Relaxed structures: P-1 HfZrO4(001) [baddeleyite (001)] on I4/mmm Ba2ZrS4(001)

1 cell of HfZrO4(001) on 1 of Ba2ZrS4(001), with [010] along [010]; the film is strained by −3.1% and −4.5% in the plane and +3.6% along its normal. The learned potential PET-MAD placed the film on the substrate, for up to three pairs of terminations. DFT then relaxed up to 6 Å on each side of the interface, with the rest of the substrate held and the rest of the film rigid, and the same atoms of each slab alone.

The interface (6 Ba, 8 Hf, 32 O, 12 S and 11 Zr atoms), relaxed in r2SCAN+rVV10:
69
Lattice="4.9585 0 0 0 4.9585 0 0 0 57.6" pbc="T T F"
S 4.952 4.953 6.791
Ba 2.486 2.478 7.226
Zr 0.003 4.956 9.329
S 0.006 2.477 9.365
S 2.48 4.956 9.364
Ba 2.479 2.479 11.601
S 0 0 11.944
S 2.479 2.479 14.667
Ba 0 0 15.01
S 2.479 0 17.246
S 0 2.479 17.246
Zr 2.479 2.479 17.246
Ba 0 0 19.482
S 2.479 2.479 19.825
S 0 0 22.549
Ba 2.479 2.479 22.892
S 2.486 0 25.119
S 0.033 2.474 25.111
Zr 0.015 4.948 25.101
Ba 2.587 2.421 27.423
S 4.855 0.007 27.673
O 1.765 1.211 29.67
O 4.118 3.15 29.927
Zr 0.268 4.871 30.308
Hf 2.768 2.234 31.04
O 1.564 3.824 31.351
O 3.923 0.626 31.756
O 1.419 1.23 32.389
O 3.585 3.026 32.845
Hf 2.464 4.67 33.245
Zr 0.012 1.876 33.7
O 1.135 3.497 34.108
O 3.877 0.31 34.64
O 1.477 0.853 35.008
O 4.276 2.606 35.639
Zr 0.389 4.29 35.981
Hf 2.861 1.451 36.425
O 1.808 3.134 36.773
O 3.934 4.873 37.425
O 1.394 0.464 37.684
O 3.522 2.205 38.331
Hf 2.469 3.887 38.68
Zr 4.94 1.051 39.127
O 1.055 2.732 39.47
O 3.864 4.443 40.128
O 1.472 0.062 40.394
O 4.286 1.77 41.052
Zr 0.399 3.454 41.394
Hf 2.871 0.616 41.838
O 1.819 2.298 42.186
O 3.945 4.038 42.837
O 1.405 4.587 43.097
O 3.533 1.37 43.743
Hf 2.479 3.051 44.093
Zr 4.95 0.216 44.54
O 1.066 1.896 44.882
O 3.853 3.662 45.522
O 1.443 4.185 45.88
O 4.163 1.051 46.37
Zr 0.386 2.611 46.841
Hf 2.87 4.802 47.247
O 1.691 1.418 47.759
O 3.968 3.345 48.173
O 1.485 3.775 48.706
O 3.778 0.785 49.027
Hf 2.571 2.246 49.62
Zr 0.065 4.574 49.932
O 1.251 1.116 50.6
O 3.733 3.356 50.832

The strained slab of P-1 HfZrO4(001) [baddeleyite (001)] alone (8 Hf, 32 O and 8 Zr atoms), relaxed in r2SCAN+rVV10:
48
Lattice="4.9585 0 0 0 4.9585 0 0 0 34.56" pbc="T T F"
O 1.611 1.129 6.708
O 4.097 3.348 6.953
Zr 0.319 4.867 7.598
Hf 2.764 2.234 7.918
O 1.557 3.695 8.511
O 3.85 0.699 8.826
O 1.364 1.135 9.363
O 3.636 3.053 9.796
Hf 2.473 4.643 10.288
Zr 0.002 1.877 10.704
O 1.176 3.442 11.167
O 3.901 0.298 11.658
O 1.492 0.828 12.017
O 4.278 2.591 12.66
Zr 0.391 4.275 13.002
Hf 2.863 1.436 13.446
O 1.81 3.119 13.794
O 3.936 4.859 14.446
O 1.397 0.449 14.705
O 3.524 2.191 15.352
Hf 2.471 3.872 15.701
Zr 4.942 1.037 16.148
O 1.057 2.717 16.491
O 3.866 4.429 17.149
O 1.475 0.047 17.415
O 4.289 1.756 18.072
Zr 0.401 3.439 18.414
Hf 2.873 0.601 18.859
O 1.821 2.284 19.207
O 3.947 4.023 19.858
O 1.407 4.572 20.118
O 3.535 1.355 20.764
Hf 2.482 3.037 21.114
Zr 4.953 0.201 21.561
O 1.068 1.882 21.903
O 3.855 3.647 22.543
O 1.446 4.171 22.901
O 4.165 1.036 23.391
Zr 0.388 2.597 23.862
Hf 2.872 4.788 24.268
O 1.693 1.403 24.78
O 3.97 3.33 25.194
O 1.487 3.76 25.727
O 3.781 0.77 26.048
Hf 2.573 2.232 26.641
Zr 0.067 4.559 26.953
O 1.253 1.101 27.621
O 3.736 3.341 27.853

The interface (6 Ba, 8 Hf, 32 O, 12 S and 11 Zr atoms), relaxed in r2SCAN+rVV10:
69
Lattice="4.9585 0 0 0 4.9585 0 0 0 57.6" pbc="T T F"
S 4.952 4.953 6.769
Ba 2.486 2.478 7.204
S 0.006 2.477 9.343
Zr 0.003 4.956 9.307
S 2.48 4.956 9.342
Ba 2.479 2.479 11.579
S 0 0 11.922
S 2.479 2.479 14.645
Ba 0 0 14.988
S 2.479 0 17.224
S 0 2.479 17.224
Zr 2.479 2.479 17.224
Ba 0 0 19.461
S 2.479 2.479 19.803
S 0 0 22.527
Ba 2.479 2.479 22.87
S 4.928 2.47 25.084
Zr 4.943 4.942 25.083
S 2.472 4.951 25.094
Ba 2.379 2.405 27.393
S 0.093 0.01 27.648
O 3.213 1.197 29.66
O 0.819 3.139 29.861
Hf 4.669 4.817 30.265
Zr 2.157 2.216 31.001
O 3.372 3.82 31.336
O 0.978 0.584 31.666
O 3.483 1.238 32.425
O 1.29 2.993 32.829
Zr 2.407 4.671 33.235
Hf 4.848 1.912 33.734
O 3.739 3.517 34.136
O 0.979 0.342 34.632
O 3.416 0.878 35.031
O 0.598 2.654 35.639
Hf 4.504 4.336 35.989
Zr 2.016 1.5 36.436
O 3.09 3.181 36.778
O 0.94 4.892 37.437
O 3.507 0.511 37.703
O 1.363 2.219 38.36
Zr 2.434 3.903 38.702
Hf 4.906 1.065 39.147
O 3.854 2.747 39.495
O 1.021 4.487 40.146
O 3.44 0.077 40.406
O 0.609 1.819 41.052
Hf 4.514 3.5 41.401
Zr 2.027 0.665 41.848
O 3.101 2.345 42.191
O 0.951 4.057 42.849
O 3.518 4.634 43.115
O 1.373 1.384 43.773
Zr 2.445 3.068 44.115
Hf 4.917 0.229 44.559
O 3.864 1.911 44.907
O 1.054 3.697 45.535
O 3.498 4.203 45.894
O 0.756 1.092 46.372
Hf 4.55 2.649 46.849
Zr 2.059 4.854 47.259
O 3.254 1.464 47.776
O 0.938 3.397 48.184
O 3.446 3.807 48.736
O 1.14 0.842 49.04
Zr 2.362 2.278 49.686
Hf 4.863 4.612 49.918
O 3.673 1.102 50.636
O 1.152 3.395 50.853

The strained slab of P-1 HfZrO4(001) [baddeleyite (001)] alone (8 Hf, 32 O and 8 Zr atoms), relaxed in r2SCAN+rVV10:
48
Lattice="4.9585 0 0 0 4.9585 0 0 0 34.56" pbc="T T F"
O 3.322 1.14 6.698
O 0.789 3.418 6.933
Hf 4.564 4.886 7.636
Zr 2.119 2.257 7.864
O 3.34 3.694 8.513
O 1.047 0.712 8.803
O 3.555 1.135 9.361
O 1.232 3.057 9.791
Zr 2.407 4.652 10.287
Hf 4.873 1.901 10.715
O 3.714 3.457 11.178
O 0.966 0.334 11.66
O 3.408 0.85 12.017
O 0.601 2.634 12.647
Hf 4.507 4.316 12.996
Zr 2.019 1.48 13.443
O 3.093 3.161 13.786
O 0.943 4.872 14.444
O 3.51 0.49 14.71
O 1.366 2.199 15.367
Zr 2.437 3.883 15.709
Hf 4.909 1.044 16.154
O 3.857 2.727 16.502
O 1.024 4.466 17.153
O 3.443 0.057 17.413
O 0.612 1.798 18.059
Hf 4.517 3.48 18.409
Zr 2.03 0.644 18.855
O 3.104 2.325 19.198
O 0.954 4.036 19.857
O 3.521 4.613 20.122
O 1.377 1.363 20.78
Zr 2.448 3.047 21.122
Hf 4.92 0.208 21.566
O 3.868 1.891 21.914
O 1.058 3.676 22.543
O 3.502 4.182 22.901
O 0.759 1.072 23.379
Hf 4.553 2.628 23.856
Zr 2.063 4.833 24.266
O 3.258 1.444 24.783
O 0.942 3.376 25.191
O 3.449 3.786 25.743
O 1.143 0.822 26.047
Zr 2.365 2.257 26.694
Hf 4.866 4.591 26.925
O 3.676 1.081 27.643
O 1.155 3.374 27.861
